Relaxed point defects in ZrO2 (P42/mnm)

Each is one defect in a periodic cell, named by the atoms that it adds and removes. Nearby atoms may have rearranged, and its site needn't be the most stable one. Unless it was free, the lattice is the bulk crystal's, which may come from another functional.

One O vacancy (O31Zr16, charge +1, atomic moments summing to 0.4 μB), loosely relaxed in r2SCAN:
47
Lattice="4.8678 4.8678 -6.5143 4.8678 -4.8678 -6.5143 -4.8678 4.8678 -6.5143" pbc="T T T"
O 3.399 3.397 -16.351
Zr 7.29 2.429 -14.663
Zr 2.538 2.532 -14.744
O 5.784 3.91 -14.672
O 3.915 5.785 -14.674
Zr 2.43 7.288 -14.663
O 6.353 1.473 -13.033
O 3.349 3.348 -13.032
Zr 4.861 4.861 -13.033
O 1.481 6.345 -13.033
O 5.804 -0.964 -11.409
O 0.974 -0.912 -11.433
O -0.907 0.974 -11.432
O 3.899 0.951 -11.407
Zr 7.292 2.431 -11.405
O 0.952 3.89 -11.407
O 5.788 3.914 -11.396
O -0.955 5.803 -11.409
O 3.918 5.79 -11.395
Zr 2.432 7.29 -11.406
Zr 2.534 2.528 -11.325
O 3.371 -1.495 -9.776
Zr 0.049 0.045 -9.801
Zr 4.858 -0.015 -9.776
O 1.514 1.507 -9.792
O 6.347 1.477 -9.779
O -1.496 3.372 -9.776
Zr -0.009 4.852 -9.778
O 1.48 6.343 -9.777
O 3.398 3.398 -9.723
O 5.824 -0.973 -8.148
O 3.915 0.937 -8.145
Zr 2.403 2.399 -8.137
O 0.939 3.907 -8.144
O -0.968 5.82 -8.147
O 3.351 -1.476 -6.521
Zr 4.863 -0.022 -6.52
O 1.474 1.467 -6.522
O -1.477 3.352 -6.521
O 3.37 3.364 -6.518
Zr 4.789 4.79 -6.52
Zr -0.018 4.859 -6.52
Zr 2.4 2.396 -4.902
Zr 0.048 0.045 -3.239
O 1.514 1.507 -3.243
O 0.971 -0.914 -1.606
O -0.907 0.974 -1.607

One Zr vacancy (O32Zr15, charge -4), loosely relaxed in r2SCAN:
47
Lattice="4.8678 4.8678 -6.5143 4.8678 -4.8678 -6.5143 -4.8678 4.8678 -6.5143" pbc="T T T"
O 3.369 3.368 -16.272
Zr 2.369 2.366 -14.623
O 5.82 3.911 -14.64
O 1.546 1.542 -13.034
O 6.345 1.472 -13.032
O 3.383 3.385 -13.032
O 1.477 6.34 -13.032
O 5.803 -0.943 -11.407
O 3.935 0.939 -11.407
Zr 2.366 2.364 -11.441
O 0.941 3.931 -11.407
O 5.821 3.913 -11.425
O -0.939 5.801 -11.408
O 1.037 -1.034 -11.199
O -1.032 1.036 -11.199
Zr 0.001 -0.001 -9.872
O 3.411 -1.463 -9.774
Zr 4.87 -0.001 -9.775
O 1.502 1.498 -9.756
O 6.33 1.459 -9.776
O -1.459 3.406 -9.775
O 3.368 3.368 -9.797
Zr 0.001 4.867 -9.776
O 1.46 6.329 -9.777
O 5.901 3.829 -8.353
O 3.833 5.899 -8.352
Zr 2.463 -2.463 -8.147
O 5.81 -0.935 -8.144
O 3.93 0.934 -8.144
O -0.949 0.953 -8.126
Zr -2.461 2.461 -8.148
Zr 2.505 2.502 -8.112
O 0.937 3.927 -8.144
O -0.932 5.808 -8.144
O 3.395 -1.474 -6.519
Zr 0.002 0 -6.517
Zr 4.87 -0.001 -6.518
O 1.488 1.483 -6.52
O 3.324 3.322 -6.517
O -1.474 3.393 -6.519
Zr 0.001 4.867 -6.518
Zr 2.464 -2.462 -4.888
O -0.949 0.955 -4.911
Zr -2.461 2.462 -4.888
Zr 2.502 2.5 -4.925
O 1.502 1.497 -3.278
Zr 0.001 -0.001 -3.164

One interstitial O atom (O33Zr16, charge -3, atomic moments summing to 0.7 μB), loosely relaxed in r2SCAN:
49
Lattice="4.8678 4.8678 -6.5143 4.8678 -4.8678 -6.5143 -4.8678 4.8678 -6.5143" pbc="T T T"
O 3.405 3.374 -16.306
Zr 4.867 4.83 -16.315
Zr 7.263 2.401 -14.656
Zr 2.435 7.228 -14.656
Zr 2.335 2.298 -14.574
Zr 0.329 0.292 -13.077
Zr 4.616 0.083 -13.011
O 6.32 1.47 -13.047
O 3.431 3.402 -13.041
Zr 0.123 4.58 -13.012
O 1.511 6.277 -13.048
O 2.439 0.775 -12.936
O 0.81 2.404 -12.936
O 5.789 -0.942 -11.453
Zr 2.454 2.42 -11.463
O -0.904 5.761 -11.456
O 0.989 -0.965 -11.403
O -0.924 0.958 -11.398
Zr 7.254 2.36 -11.415
O 5.824 3.898 -11.392
O 3.938 5.796 -11.389
Zr 2.393 7.217 -11.415
O 4.16 1.146 -11.254
O 1.178 4.123 -11.25
O 3.386 -1.506 -9.79
Zr 4.873 -0.035 -9.767
O 1.515 1.474 -9.809
O 6.421 1.454 -9.763
O -1.479 3.36 -9.79
O 3.418 3.387 -9.753
Zr -0.003 4.84 -9.767
O 1.491 6.384 -9.761
O 5.98 -0.84 -8.269
O -0.8 5.949 -8.265
O 0.96 -0.946 -8.154
O -0.907 0.927 -8.158
O 5.852 3.857 -8.158
O 3.901 5.825 -8.162
O 3.952 0.88 -8.102
Zr 2.51 2.476 -8.126
O 0.907 3.914 -8.104
O 3.447 3.422 -6.553
O 3.266 -1.445 -6.511
Zr 0.041 0.011 -6.504
O 1.523 1.485 -6.525
O -1.414 3.23 -6.51
Zr 2.538 2.502 -4.934
O 1.517 1.472 -3.357
Zr 0.047 0.01 -3.222

One interstitial Zr atom (O32Zr17, charge +4), loosely relaxed in r2SCAN:
49
Lattice="4.8678 4.8678 -6.5143 4.8678 -4.8678 -6.5143 -4.8678 4.8678 -6.5143" pbc="T T T"
O 5.686 3.836 -17.989
O 3.374 3.241 -16.191
Zr 4.891 4.681 -16.223
O 3.845 5.832 -14.842
Zr 2.107 2.374 -14.726
Zr 2.287 7.28 -14.699
O 5.629 3.818 -14.393
O 1.381 1.448 -13.036
O 6.558 1.352 -13.028
Zr 4.83 2.404 -13.014
O 3.109 3.473 -13.028
Zr 0.061 4.849 -13.032
O 1.605 6.214 -13.028
O 4.029 1.007 -11.661
O 5.639 3.825 -11.665
O -0.892 5.864 -11.477
Zr 2.296 7.288 -11.366
O -0.843 0.971 -11.279
Zr 2.093 2.362 -11.334
O 0.775 3.867 -11.281
O 5.826 -1.002 -11.211
O 3.852 5.839 -11.226
O 6.299 1.594 -9.878
O 3.368 3.245 -9.883
O 3.233 -1.314 -9.846
Zr 4.779 0.156 -9.845
Zr 4.891 4.685 -9.841
O 1.571 1.279 -9.691
O -1.634 3.556 -9.693
Zr -0.092 5.03 -9.701
O 1.431 6.463 -9.68
O 5.655 -0.996 -8.266
O 0.963 3.868 -8.339
Zr 2.693 -2.401 -8.214
Zr 2.52 2.427 -8.192
O 3.985 1.002 -8.073
O 5.676 3.829 -8.074
O -0.825 5.878 -7.878
O 3.414 -1.478 -6.519
Zr -0.263 0.517 -6.522
O 1.282 1.775 -6.521
O -1.384 3.114 -6.523
O 3.19 3.493 -6.514
Zr 0.217 4.286 -6.518
Zr 4.74 4.853 -6.517
Zr 2.703 -2.397 -4.817
Zr 2.508 2.422 -4.844
O 1.569 1.281 -3.333
O -0.856 0.962 -1.754

One interstitial Zr atom (O32Zr17, charge +3, atomic moments summing to 0.8 μB), loosely relaxed in r2SCAN:
49
Lattice="4.8678 4.8678 -6.5143 4.8678 -4.8678 -6.5143 -4.8678 4.8678 -6.5143" pbc="T T T"
O 5.701 3.829 -17.995
O 3.346 3.246 -16.217
Zr 4.876 4.662 -16.237
O 3.856 5.82 -14.838
Zr 2.117 2.361 -14.724
Zr 2.355 7.307 -14.684
O 5.678 3.786 -14.455
O 6.603 1.347 -13.029
O 1.374 1.434 -13.034
Zr 4.834 2.416 -13.024
O 3.067 3.488 -13.029
Zr 0.072 4.867 -13.031
O 1.631 6.23 -13.029
O 3.986 1.045 -11.604
O 5.684 3.787 -11.603
O -0.903 5.874 -11.481
Zr 2.36 7.311 -11.379
O -0.858 0.955 -11.289
Zr 2.11 2.356 -11.338
O 0.792 3.882 -11.289
O 5.808 -0.989 -11.224
O 3.862 5.824 -11.228
O 6.324 1.589 -9.851
O 3.343 3.248 -9.852
O 3.268 -1.315 -9.838
Zr 4.793 0.173 -9.825
Zr 4.874 4.664 -9.825
O 1.533 1.282 -9.705
O -1.599 3.553 -9.703
Zr -0.076 5.043 -9.722
O 1.455 6.456 -9.703
O 5.666 -0.981 -8.258
O 0.943 3.883 -8.324
Zr 2.683 -2.392 -8.21
Zr 2.444 2.396 -8.171
O 3.97 1.011 -8.068
O 5.697 3.825 -8.068
O -0.877 5.919 -7.941
O 3.426 -1.466 -6.519
Zr -0.284 0.383 -6.519
O 1.302 1.655 -6.52
O -1.375 3.189 -6.519
O 3.168 3.475 -6.515
Zr 0.219 4.447 -6.517
Zr 4.727 4.836 -6.517
Zr 2.441 2.392 -4.865
Zr 2.691 -2.387 -4.821
O 1.532 1.283 -3.324
O -0.866 0.95 -1.745

O in place of one Zr atom (O33Zr15, charge -2), loosely relaxed in r2SCAN:
48
Lattice="4.8678 4.8678 -6.5143 4.8678 -4.8678 -6.5143 -4.8678 4.8678 -6.5143" pbc="T T T"
Zr 4.865 4.853 -16.391
O 3.389 3.373 -16.327
Zr 7.218 2.478 -14.65
Zr 2.422 2.429 -14.617
O 1.535 1.582 -13.096
O 6.324 1.502 -13.013
O 3.422 3.408 -13.024
Zr 0.021 4.865 -13.044
O 1.5 6.345 -13.02
Zr 2.358 2.36 -11.49
O 5.823 -0.934 -11.417
O 3.894 0.896 -11.411
O 0.939 3.933 -11.411
O -0.934 5.858 -11.443
O 1.116 -0.998 -11.164
O -0.958 1.128 -11.107
Zr 4.876 0.012 -9.781
O 1.511 1.496 -9.781
O 6.33 1.477 -9.787
O 3.402 3.337 -9.839
O -1.49 3.456 -9.771
Zr 4.935 4.754 -9.752
Zr -0.007 4.877 -9.79
O 1.522 6.313 -9.763
O 3.504 -1.599 -9.686
Zr 2.419 2.431 -8.251
O 5.863 -0.885 -8.156
O 0.916 3.91 -8.177
O -0.907 5.853 -8.157
O 0.965 -0.941 -8.101
O -0.91 0.966 -8.12
O 3.921 0.951 -8.148
Zr -2.448 2.461 -8.147
O 3.639 5.496 -8.106
O 3.884 4.937 -6.788
O 3.302 3.575 -6.66
O 3.422 -1.514 -6.556
Zr -0.023 0.067 -6.505
O 1.577 1.536 -6.539
O -1.45 3.377 -6.526
Zr -0.004 4.866 -6.535
Zr 2.493 -2.461 -4.89
O 0.992 -0.912 -4.903
O -0.895 0.965 -4.878
Zr -2.434 2.464 -4.889
Zr 2.414 2.448 -4.844
O 1.468 1.538 -3.282
O 1.045 -1.011 -1.827

O in place of one Zr atom (O33Zr15, charge -4), loosely relaxed in r2SCAN:
48
Lattice="4.8678 4.8678 -6.5143 4.8678 -4.8678 -6.5143 -4.8678 4.8678 -6.5143" pbc="T T T"
O 5.75 3.68 -17.675
O 3.737 5.805 -17.675
Zr 4.837 4.838 -16.357
O 3.328 3.345 -16.175
Zr 2.236 2.239 -14.633
O 3.349 3.358 -13.066
O 1.493 6.342 -13.058
Zr 4.876 0.019 -13.012
O 6.304 1.519 -13.023
Zr 4.838 4.826 -12.992
Zr 0.024 4.872 -13.013
O 1.586 1.45 -12.941
O 5.834 -0.931 -11.387
O 3.98 0.968 -11.384
Zr 2.414 2.386 -11.427
Zr 7.31 2.388 -11.379
O 0.977 3.935 -11.393
O 5.749 3.863 -11.352
O -0.854 5.827 -11.38
O 3.878 5.779 -11.376
Zr 2.381 7.333 -11.393
O 3.33 -1.377 -9.824
Zr 4.881 0.008 -9.762
O 1.483 1.448 -9.789
O -1.412 3.376 -9.792
Zr 0.023 4.858 -9.754
O 6.316 1.489 -9.707
O 3.368 3.319 -9.727
Zr 4.835 4.829 -9.653
O 1.578 6.266 -9.697
O 4.492 -3.198 -8.433
Zr 2.495 -2.421 -8.13
O 0.994 -0.983 -8.079
O 5.813 -0.945 -8.133
O 3.9 0.874 -8.122
O -0.911 0.962 -8.092
Zr 2.428 2.398 -8.077
Zr -2.422 2.485 -8.131
O 0.919 3.89 -8.107
O -0.944 5.778 -8.139
O 3.615 5.467 -7.88
O 3.344 3.225 -6.557
O 3.399 -1.481 -6.452
O 1.469 1.436 -6.45
O -1.48 3.403 -6.465
Zr 2.556 2.52 -4.89
O 1.605 1.393 -3.39
O 1.137 -0.941 -1.84

O in place of one Zr atom (O33Zr15, charge -6), loosely relaxed in r2SCAN:
48
Lattice="4.8678 4.8678 -6.5143 4.8678 -4.8678 -6.5143 -4.8678 4.8678 -6.5143" pbc="T T T"
O 5.67 3.751 -17.723
O 3.811 5.893 -17.626
Zr 4.847 4.834 -16.301
O 3.243 3.385 -16.212
Zr 2.334 7.29 -14.664
Zr 2.159 2.326 -14.643
O 5.814 3.843 -14.573
O 3.901 5.805 -14.567
O 1.247 4.226 -14.429
Zr 4.821 0.029 -12.972
O 1.543 1.456 -12.981
O 6.342 1.454 -13.001
O 3.389 3.306 -12.987
Zr 4.877 4.787 -13.003
Zr -0.005 4.877 -12.956
O 1.388 6.431 -12.995
O 5.788 -1.059 -11.395
Zr 2.42 2.316 -11.407
Zr 7.248 2.349 -11.356
O 5.778 3.89 -11.364
Zr 2.291 7.368 -11.397
O 3.96 0.857 -11.319
O 0.955 3.893 -11.349
O -0.836 5.811 -11.34
O 3.102 -1.279 -9.846
O 6.283 1.384 -9.76
O 3.423 3.3 -9.836
O 1.497 1.464 -9.712
O -1.481 3.375 -9.737
Zr 0.001 4.838 -9.687
O 1.464 6.314 -9.745
Zr 4.918 -0.327 -9.636
O 4.9 -2.481 -8.827
O 5.855 3.823 -8.375
Zr 2.709 -2.563 -8.166
O 3.4 5.356 -8.215
O 3.911 0.813 -8.137
Zr 2.578 2.533 -8.129
O 0.917 3.858 -8.076
O -0.942 5.797 -8.087
O 3.433 -1.533 -6.457
O 1.513 1.428 -6.497
O 3.446 3.153 -6.486
O -1.546 3.406 -6.507
O -0.98 0.989 -4.855
Zr 2.524 2.422 -4.908
O 1.822 1.174 -3.365
Zr -0.025 0.163 -3.095

O in place of one Zr atom (O33Zr15, charge -1, atomic moments summing to 0.9 μB), loosely relaxed in r2SCAN:
48
Lattice="4.8678 4.8678 -6.5143 4.8678 -4.8678 -6.5143 -4.8678 4.8678 -6.5143" pbc="T T T"
Zr 4.8 4.839 -16.434
O 3.348 3.362 -16.315
Zr 2.404 2.415 -14.596
O 1.52 1.56 -13.073
Zr 4.858 0.018 -13.038
O 6.343 1.505 -13.025
O 3.42 3.405 -13.033
Zr 0.022 4.892 -13.033
O 1.507 6.368 -13.017
Zr 2.364 2.373 -11.503
O 5.851 -0.924 -11.424
O 3.902 0.917 -11.394
O 0.952 3.946 -11.415
O -0.932 5.88 -11.416
O -1.017 1.024 -11.267
O 1.06 -1.027 -11.18
Zr 4.902 0.021 -9.774
O 1.459 1.491 -9.814
O 6.343 1.496 -9.783
O 3.367 3.346 -9.804
O -1.45 3.426 -9.788
Zr 4.926 4.696 -9.812
Zr 0.023 4.882 -9.783
O 3.504 -1.575 -9.678
O 1.574 6.292 -9.719
Zr 2.343 2.369 -8.286
O -0.916 0.983 -8.153
O -0.916 5.847 -8.163
Zr 2.321 -2.316 -8.125
O 0.961 -0.905 -8.126
O 5.859 -0.882 -8.138
O 3.921 0.985 -8.148
Zr -2.441 2.481 -8.136
O 0.935 3.909 -8.15
O 3.707 5.472 -7.976
O 4.092 4.809 -6.831
O 3.4 3.647 -6.664
O 3.415 -1.482 -6.545
Zr -0.067 0.095 -6.532
O 1.57 1.559 -6.533
O -1.451 3.387 -6.506
Zr 2.495 -2.445 -4.889
O 0.982 -0.91 -4.926
O -0.894 0.967 -4.886
Zr -2.424 2.468 -4.868
Zr 2.349 2.379 -4.78
O 1.422 1.517 -3.247
O 1.054 -0.981 -1.832

O in place of one Zr atom (O33Zr15, charge -3, atomic moments summing to 0.9 μB), loosely relaxed in r2SCAN:
48
Lattice="4.8678 4.8678 -6.5143 4.8678 -4.8678 -6.5143 -4.8678 4.8678 -6.5143" pbc="T T T"
O 3.822 5.872 -17.791
O 5.87 3.797 -17.663
Zr 4.82 4.907 -16.403
O 3.369 3.384 -16.25
Zr 2.399 2.331 -14.624
Zr 7.171 2.556 -14.615
O 1.588 1.499 -13.021
O 6.29 1.527 -12.997
O 3.402 3.37 -13.02
Zr 0.023 4.84 -13.007
Zr 4.793 4.933 -12.989
O 1.495 6.325 -13.009
O 5.836 -0.96 -11.386
O 3.938 0.888 -11.378
Zr 2.398 2.337 -11.426
Zr 7.33 2.393 -11.374
O 0.962 3.899 -11.388
O 5.803 3.914 -11.387
O -0.874 5.801 -11.373
Zr 2.392 7.329 -11.363
O 3.914 5.81 -11.342
Zr 4.898 -0.031 -9.753
O 1.481 1.479 -9.759
O 3.426 3.296 -9.787
O -1.453 3.385 -9.753
Zr 0.029 4.825 -9.751
O 3.392 -1.486 -9.724
O 6.332 1.463 -9.739
Zr 4.957 4.765 -9.731
O 1.524 6.3 -9.696
O 4.346 -3.361 -8.221
O 5.818 -0.98 -8.121
O 0.926 -0.925 -8.096
O 3.935 0.885 -8.125
O -0.954 0.964 -8.113
Zr 2.505 2.437 -8.105
Zr -2.461 2.461 -8.11
O 0.961 3.896 -8.113
O 3.43 5.368 -8.094
O -0.899 5.786 -8.129
O 3.346 -1.449 -6.478
O 1.493 1.451 -6.489
O 3.358 3.263 -6.525
O -1.473 3.372 -6.478
Zr 0.017 4.84 -6.491
Zr 2.541 2.478 -4.904
O 1.583 1.423 -3.296
O 1.043 -1.002 -1.771

O in place of one Zr atom (O33Zr15, charge -5, atomic moments summing to 0.9 μB), loosely relaxed in r2SCAN:
48
Lattice="4.8678 4.8678 -6.5143 4.8678 -4.8678 -6.5143 -4.8678 4.8678 -6.5143" pbc="T T T"
O 5.78 3.761 -17.751
O 3.713 5.779 -17.642
Zr 4.845 4.78 -16.369
O 3.395 3.222 -16.24
Zr 2.257 2.327 -14.607
O 5.816 3.867 -14.616
O 1.578 4.448 -14.63
O 3.91 5.782 -14.61
Zr 2.349 7.254 -14.631
O 6.323 1.421 -13.058
O 1.557 1.467 -12.969
O 3.409 3.263 -13
Zr 0.06 4.683 -13.048
Zr 4.832 4.799 -13.005
O 1.359 6.363 -12.993
O 5.839 -1.015 -11.374
O 3.966 0.843 -11.35
Zr 2.431 2.266 -11.397
Zr 7.229 2.312 -11.365
O 5.737 3.849 -11.386
O 0.979 3.857 -11.375
O -0.911 5.711 -11.421
O 3.845 5.74 -11.411
Zr 2.301 7.25 -11.378
O 3.265 -1.443 -9.88
O 1.476 1.407 -9.756
O 6.182 1.508 -9.762
O -1.486 3.328 -9.758
Zr 4.926 -0.179 -9.7
O 3.372 3.258 -9.736
Zr -0.031 4.815 -9.743
Zr 4.839 4.784 -9.662
O 1.416 6.298 -9.71
O 3.717 5.769 -8.365
Zr 2.584 -2.402 -8.116
O 4.979 -1.729 -8.11
O 3.901 0.796 -8.112
Zr 2.465 2.371 -8.087
O 0.904 3.829 -8.124
O -1 5.725 -8.113
O 1.471 1.396 -6.471
O 3.305 3.234 -6.533
O -1.503 3.317 -6.489
Zr -0.024 4.802 -6.501
O 3.253 -1.46 -6.346
Zr 2.556 2.4 -4.914
O 1.48 1.421 -3.292
O 1.061 -1.015 -1.795

Zr in place of one O atom (O31Zr17, charge +2), loosely relaxed in r2SCAN:
48
Lattice="4.8678 4.8678 -6.5143 4.8678 -4.8678 -6.5143 -4.8678 4.8678 -6.5143" pbc="T T T"
O 3.324 3.631 -16.401
O 5.733 3.881 -14.77
Zr 7.095 2.348 -14.696
Zr 2.773 2.564 -14.744
Zr 2.458 7.223 -14.677
O 6.275 1.431 -13.03
Zr 0.118 2.409 -13.028
O 3.531 3.379 -13.029
O 1.326 6.502 -13.029
Zr 0.314 9.313 -13.027
O -0.811 1.073 -11.581
O 0.897 3.817 -11.55
O 5.71 -1.036 -11.479
Zr 7.095 2.348 -11.363
Zr 2.459 7.223 -11.381
O 3.987 0.957 -11.307
Zr 2.775 2.566 -11.311
O 5.731 3.88 -11.286
O 1.016 -0.982 -11.204
O -0.968 5.847 -11.229
Zr 0.028 0.215 -9.828
O 1.527 1.63 -9.828
O -1.474 3.242 -9.828
Zr 0.028 4.682 -9.816
O 1.553 6.171 -9.807
O 3.395 -1.627 -9.716
Zr 4.896 -0.185 -9.727
O 6.422 1.303 -9.735
O 3.324 3.631 -9.653
O 3.898 0.979 -8.315
O -0.883 5.823 -8.235
O -0.857 0.992 -8.054
Zr 2.431 2.503 -8.148
O 0.841 3.832 -8.064
O 5.763 -1.049 -7.991
O 3.112 -1.375 -6.513
Zr 0.173 0.001 -6.514
Zr 4.609 0.271 -6.516
O 1.694 1.386 -6.513
O 3.452 3.353 -6.514
O -1.699 3.48 -6.514
Zr -0.133 4.845 -6.514
O -0.859 0.99 -4.974
Zr 2.434 2.504 -4.879
Zr 0.028 0.214 -3.2
O 1.527 1.629 -3.2
O 1.017 -0.98 -1.822
O -0.81 1.076 -1.448

Zr in place of one O atom (O31Zr17, charge +4), loosely relaxed in r2SCAN:
48
Lattice="4.8678 4.8678 -6.5143 4.8678 -4.8678 -6.5143 -4.8678 4.8678 -6.5143" pbc="T T T"
O 3.28 3.632 -16.414
O 5.724 3.863 -14.77
Zr 7.042 2.37 -14.718
Zr 2.757 2.578 -14.749
Zr 4.728 0.039 -13.029
O 6.316 1.449 -13.03
Zr 0.038 2.346 -13.021
O 3.496 3.381 -13.03
O 1.274 6.705 -13.03
Zr 0.318 9.031 -13.029
O -0.701 1.001 -11.674
O 0.832 3.842 -11.646
O 5.67 -1.018 -11.473
O 4.01 1 -11.284
Zr 7.036 2.366 -11.337
Zr 2.762 2.581 -11.306
O 5.719 3.861 -11.286
O 1.041 -1.026 -11.174
O -0.976 5.873 -11.242
Zr 0.022 0.175 -9.853
O 1.497 1.628 -9.858
O -1.439 3.232 -9.88
Zr 0.038 4.72 -9.839
O 1.609 6.159 -9.824
O 3.432 -1.639 -9.667
Zr 4.906 -0.15 -9.705
O 6.479 1.289 -9.715
O 3.278 3.635 -9.639
O 3.889 1.004 -8.304
O -0.864 5.865 -8.258
Zr -2.29 2.399 -8.193
Zr 2.321 2.481 -8.174
O -0.836 0.973 -8.069
O 0.797 3.848 -8.071
O 5.696 -1.025 -7.892
O 3.225 -1.364 -6.514
Zr 0.141 -0.007 -6.514
Zr 4.64 0.461 -6.517
O 1.653 1.374 -6.513
O 3.457 3.234 -6.516
O -1.667 3.506 -6.513
O -0.84 0.971 -4.96
Zr 2.325 2.483 -4.855
Zr -2.294 2.396 -4.837
Zr 0.021 0.177 -3.175
O 1.496 1.628 -3.173
O 1.043 -1.024 -1.855
O -0.695 1.003 -1.35

Zr in place of one O atom (O31Zr17, charge +6), loosely relaxed in r2SCAN:
48
Lattice="4.8678 4.8678 -6.5143 4.8678 -4.8678 -6.5143 -4.8678 4.8678 -6.5143" pbc="T T T"
O 3.412 3.632 -16.682
Zr 3.036 2.757 -14.946
Zr 6.967 2.286 -14.754
O 5.501 3.677 -14.791
O 3.997 5.729 -14.655
Zr 4.767 0.005 -13.028
O 6.392 1.357 -13.017
O 3.338 3.332 -13.019
Zr 4.904 4.815 -13.019
O 1.321 6.683 -13.007
Zr 0.119 9.038 -13.014
O -0.571 1.016 -11.745
O 0.89 3.773 -11.638
O 5.677 -1.039 -11.444
O 1.179 -0.895 -11.306
O 3.952 0.985 -11.327
Zr 7.037 2.318 -11.328
O 5.632 3.759 -11.285
O -1.076 5.747 -11.23
Zr 2.92 2.71 -11.133
Zr 0.11 0.203 -9.919
O 1.569 1.675 -9.908
O -1.428 3.165 -9.883
Zr 0.018 4.677 -9.853
O 1.572 6.142 -9.9
Zr 4.875 -0.163 -9.702
O 6.424 1.297 -9.705
O 3.401 -1.673 -9.613
O 3.425 3.61 -9.46
O 3.822 0.926 -8.311
Zr -2.286 2.374 -8.174
O -0.85 5.877 -8.235
Zr 2.258 2.407 -8.134
O 0.86 3.871 -8.096
O 5.789 -1.018 -7.931
Zr 4.932 -2.37 -6.599
O 3.259 -1.44 -6.55
Zr 4.637 0.599 -6.512
O 1.551 1.294 -6.534
O 3.534 2.885 -6.495
O -1.456 3.336 -6.535
O -0.796 0.926 -4.879
Zr -2.248 2.415 -4.851
Zr 2.224 2.372 -4.872
Zr 0.14 0.176 -3.114
O 1.603 1.684 -3.049
O 1.164 -0.916 -1.699
O -0.63 0.969 -1.32

Zr in place of one O atom (O31Zr17, charge -2), loosely relaxed in r2SCAN:
48
Lattice="4.8678 4.8678 -6.5143 4.8678 -4.8678 -6.5143 -4.8678 4.8678 -6.5143" pbc="T T T"
O 3.276 3.575 -16.332
O 5.725 3.866 -14.79
Zr 7.239 2.402 -14.656
Zr 2.586 2.354 -14.582
Zr 4.598 0.197 -13.028
O 6.26 1.537 -13.029
O 3.41 3.503 -13.027
O 1.403 6.471 -13.029
O -0.903 0.925 -11.577
O 0.848 3.856 -11.597
O 5.763 -0.965 -11.515
Zr 2.587 2.356 -11.471
Zr 7.24 2.401 -11.402
O 5.729 3.868 -11.267
O 1.051 -0.998 -11.192
O -0.943 5.862 -11.232
O 4.063 0.996 -11.131
Zr -0.051 0.116 -9.804
O 1.46 1.567 -9.754
O -1.408 3.267 -9.799
Zr 0.148 4.703 -9.797
O 1.644 6.183 -9.835
O 3.459 -1.6 -9.744
Zr 5.016 -0.164 -9.745
O 6.514 1.314 -9.708
O 3.28 3.573 -9.723
O -0.808 5.862 -8.413
O 3.925 0.994 -8.311
Zr -2.36 2.365 -8.166
Zr 2.423 2.524 -8.174
O -0.836 0.997 -8.045
O 0.897 3.903 -8.027
O 5.717 -1.011 -7.945
Zr 4.863 -2.478 -6.515
O 2.984 -1.172 -6.515
Zr 0.19 -0.09 -6.514
Zr 4.604 0.323 -6.514
O 1.63 1.42 -6.514
O 3.551 3.244 -6.514
O -1.661 3.5 -6.514
Zr -4.485 4.518 -6.514
O -0.837 0.996 -4.983
Zr -2.36 2.366 -4.863
Zr 2.423 2.524 -4.852
O 1.458 1.571 -3.274
Zr -0.051 0.116 -3.225
O 1.052 -0.996 -1.836
O -0.905 0.926 -1.453

Zr in place of one O atom (O31Zr17, charge -4, atomic moments summing to 1.5 μB), loosely relaxed in r2SCAN:
48
Lattice="4.8678 4.8678 -6.5143 4.8678 -4.8678 -6.5143 -4.8678 4.8678 -6.5143" pbc="T T T"
O 3.945 5.735 -18.093
O 3.293 3.592 -16.317
O 5.781 3.902 -14.812
Zr 2.497 7.211 -14.704
Zr 7.273 2.383 -14.594
Zr 2.532 2.35 -14.513
Zr 4.56 0.193 -13.028
O 6.086 1.605 -13.03
O 3.506 3.526 -13.028
O 1.411 6.445 -13.03
O 0.831 3.874 -11.597
O 5.78 -0.943 -11.531
Zr 2.533 2.351 -11.54
Zr 7.272 2.381 -11.465
Zr 2.496 7.21 -11.354
O 1.053 -1.021 -11.167
O 5.783 3.903 -11.245
O -0.936 5.877 -11.22
O 3.981 0.95 -11.128
O 3.509 -1.641 -9.762
Zr 5 -0.164 -9.76
Zr -0.036 0.131 -9.799
O -1.358 3.227 -9.783
Zr 0.132 4.703 -9.781
O 1.643 6.143 -9.822
O 6.512 1.274 -9.719
O 1.433 1.599 -9.708
O 3.295 3.59 -9.738
O -0.889 5.816 -8.416
O 3.932 1.009 -8.323
Zr 2.453 2.554 -8.19
O -0.829 0.998 -8.028
O 0.912 3.923 -8.01
O 3.947 5.737 -7.965
O 5.699 -0.996 -7.946
Zr 4.828 -2.497 -6.513
O 2.994 -1.097 -6.515
Zr 0.251 -0.108 -6.514
Zr 4.601 0.328 -6.514
O 1.651 1.458 -6.514
O 3.592 3.226 -6.513
O -1.709 3.496 -6.514
Zr -4.43 4.542 -6.514
O -0.831 0.997 -5.001
Zr 2.453 2.555 -4.835
O 1.43 1.602 -3.318
Zr -0.037 0.13 -3.232
O 1.056 -1.017 -1.861
